Relaxed structures: F-43m GaAs(100) on I41/a BaWO4(001)

2 cells of GaAs(100) on 1 of BaWO4(001), with [001] along [100]; the film is strained by −0.7% and −0.7% in the plane and +0.7% along its normal. The learned potential PET-MAD placed the film on the substrate, for up to three pairs of terminations. DFT then relaxed up to 6 Å on each side of the interface, with the rest of the substrate held and the rest of the film rigid, and the same atoms of each slab alone.

The interface (16 As, 6 Ba, 16 Ga, 24 O and 6 W atoms), relaxed in r2SCAN+rVV10:
68
Lattice="5.609 0 0 0 5.609 0 0 0 53.76" pbc="T T F"
O 4.385 2.014 6.997
O 1.208 3.602 6.997
Ba 2.805 5.607 7.918
W 5.605 2.802 8.002
O 0.81 1.493 8.937
O 4.795 4.106 8.948
O 3.533 1.507 10.073
O 2.076 4.098 10.072
Ba 0.001 0 11.059
W 2.805 2.803 11.061
O 1.509 2.088 12.059
O 4.1 3.521 12.059
O 4.1 0.717 13.199
O 1.509 4.892 13.199
W 2.804 0 14.199
Ba 0 2.804 14.199
O 2.088 1.295 15.199
O 3.521 4.314 15.199
O 4.892 1.295 16.339
O 0.717 4.314 16.339
W 0 0 17.339
Ba 2.804 2.804 17.339
O 1.295 0.717 18.339
O 4.314 4.892 18.339
O 4.314 2.088 19.479
O 1.295 3.521 19.479
W 0 2.804 20.473
Ba 2.805 5.608 20.49
O 0.692 1.501 21.471
O 4.919 4.107 21.472
O 3.46 1.511 22.683
O 2.153 4.096 22.685
W 2.807 2.803 23.705
Ba 0.002 5.607 23.663
O 1.365 2.098 24.543
O 4.25 3.505 24.543
Ga 0.003 2.801 25.997
As 4.054 1.142 26.59
As 1.563 4.46 26.589
Ga 2.808 2.801 28.001
Ga 0.004 5.605 28.116
As 1.409 1.433 29.486
As 4.209 4.168 29.486
Ga 0.004 2.801 30.918
Ga 2.809 5.605 30.888
As 4.211 1.398 32.324
As 1.407 4.203 32.324
Ga 2.809 2.801 33.746
Ga 0.004 5.605 33.746
As 1.407 1.398 35.167
As 4.211 4.203 35.167
Ga 0.004 2.801 36.589
Ga 2.809 5.605 36.589
As 4.211 1.398 38.011
As 1.407 4.203 38.011
Ga 2.809 2.801 39.433
Ga 0.004 5.605 39.433
As 1.407 1.398 40.855
As 4.211 4.203 40.855
Ga 0.004 2.801 42.277
Ga 2.809 5.605 42.277
As 4.208 1.397 43.688
As 1.407 4.207 43.689
Ga 2.805 2.799 45.142
Ga 0.002 5.606 45.146
As 1.191 1.614 46.659
As 4.418 3.99 46.658
Ga 2.801 5.604 46.754

The strained slab of F-43m GaAs(100) alone (16 As and 16 Ga atoms), relaxed in r2SCAN+rVV10:
32
Lattice="5.609 0 0 0 5.609 0 0 0 33.6" pbc="T T F"
Ga 0.004 2.797 6.583
As 4 1.183 6.731
As 1.617 4.409 6.731
Ga 2.808 2.796 8.255
Ga 0.004 5.601 8.255
As 1.405 1.395 9.699
As 4.214 4.195 9.699
Ga 0.005 2.796 11.119
Ga 2.81 5.6 11.115
As 4.213 1.392 12.538
As 1.408 4.197 12.538
Ga 2.81 2.795 13.96
Ga 0.006 5.599 13.96
As 1.408 1.392 15.381
As 4.213 4.197 15.381
Ga 0.006 2.795 16.803
Ga 2.81 5.599 16.803
As 4.213 1.392 18.225
As 1.408 4.197 18.225
Ga 2.81 2.795 19.647
Ga 0.006 5.599 19.647
As 1.408 1.392 21.069
As 4.213 4.197 21.069
Ga 0.006 2.795 22.491
Ga 2.81 5.599 22.491
As 4.21 1.391 23.901
As 1.408 4.201 23.903
Ga 2.807 2.793 25.356
Ga 0.003 5.6 25.36
As 1.192 1.608 26.873
As 4.42 3.984 26.871
Ga 2.802 5.598 26.968

The interface (16 As, 6 Ba, 16 Ga, 24 O and 6 W atoms), relaxed in r2SCAN+rVV10:
68
Lattice="5.609 0 0 0 5.609 0 0 0 56" pbc="T T F"
O 4.385 2.014 7.445
O 1.208 3.602 7.444
W 5.605 2.802 8.449
Ba 2.805 5.607 8.365
O 0.81 1.493 9.384
O 4.795 4.106 9.395
O 3.533 1.507 10.52
O 2.076 4.098 10.519
Ba 0.001 0 11.506
W 2.805 2.803 11.508
O 1.509 2.088 12.506
O 4.1 3.521 12.506
O 4.1 0.717 13.646
O 1.509 4.892 13.646
W 2.804 0 14.646
Ba 0 2.804 14.646
O 2.088 1.295 15.646
O 3.521 4.314 15.646
O 4.892 1.295 16.786
O 0.717 4.314 16.786
W 0 0 17.786
Ba 2.804 2.804 17.786
O 1.295 0.717 18.786
O 4.314 4.892 18.786
O 4.314 2.088 19.926
O 1.295 3.521 19.926
W 5.592 2.84 20.916
Ba 2.756 0.074 20.954
O 4.901 4.215 21.814
O 0.679 1.59 21.987
O 3.538 1.803 23.109
O 2.138 4.164 23.097
Ba 5.397 5.518 23.974
W 2.675 2.894 24.243
O 0.98 2.994 25.153
O 3.915 3.604 25.352
As 2.362 0.585 25.605
Ga 1.106 2.061 26.859
Ga 3.584 4.815 26.994
As 5.149 0.663 28.223
As 2.286 3.439 28.445
Ga 3.743 1.992 29.743
Ga 0.896 4.926 29.762
As 2.33 0.649 31.196
As 5.126 3.451 31.152
Ga 0.922 2.049 32.593
Ga 3.727 4.853 32.593
As 5.129 0.647 34.015
As 2.325 3.451 34.015
Ga 3.727 2.049 35.437
Ga 0.922 4.853 35.437
As 2.325 0.647 36.859
As 5.129 3.451 36.859
Ga 0.922 2.049 38.281
Ga 3.727 4.853 38.281
As 5.129 0.647 39.702
As 2.325 3.451 39.702
Ga 3.727 2.049 41.124
Ga 0.922 4.853 41.124
As 2.325 0.647 42.546
As 5.129 3.451 42.546
Ga 0.936 2.032 43.967
Ga 3.711 4.868 43.973
As 5.128 0.65 45.412
As 2.321 3.448 45.412
Ga 0.571 4.504 46.745
Ga 4.072 2.395 46.753
As 5.093 3.489 48.542

The strained slab of F-43m GaAs(100) alone (16 As and 16 Ga atoms), relaxed in r2SCAN+rVV10:
32
Lattice="5.609 0 0 0 5.609 0 0 0 38.4" pbc="T T F"
As 2.374 0.653 7.512
Ga 1.299 1.663 9.305
Ga 3.385 5.186 9.305
As 5.15 0.618 10.654
As 2.339 3.429 10.653
Ga 3.762 2.041 12.091
Ga 0.93 4.818 12.1
As 2.347 0.626 13.508
As 5.149 3.427 13.526
Ga 0.943 2.026 14.935
Ga 3.748 4.831 14.935
As 5.15 0.624 16.357
As 2.346 3.428 16.357
Ga 3.748 2.026 17.778
Ga 0.943 4.831 17.778
As 2.346 0.624 19.2
As 5.15 3.428 19.2
Ga 0.943 2.026 20.622
Ga 3.748 4.831 20.622
As 5.15 0.624 22.044
As 2.346 3.428 22.044
Ga 3.748 2.026 23.466
Ga 0.943 4.831 23.466
As 2.346 0.624 24.888
As 5.15 3.428 24.888
Ga 0.957 2.01 26.308
Ga 3.732 4.845 26.314
As 5.149 0.627 27.754
As 2.342 3.425 27.753
Ga 4.093 2.372 29.095
Ga 0.592 4.481 29.087
As 5.114 3.466 30.884
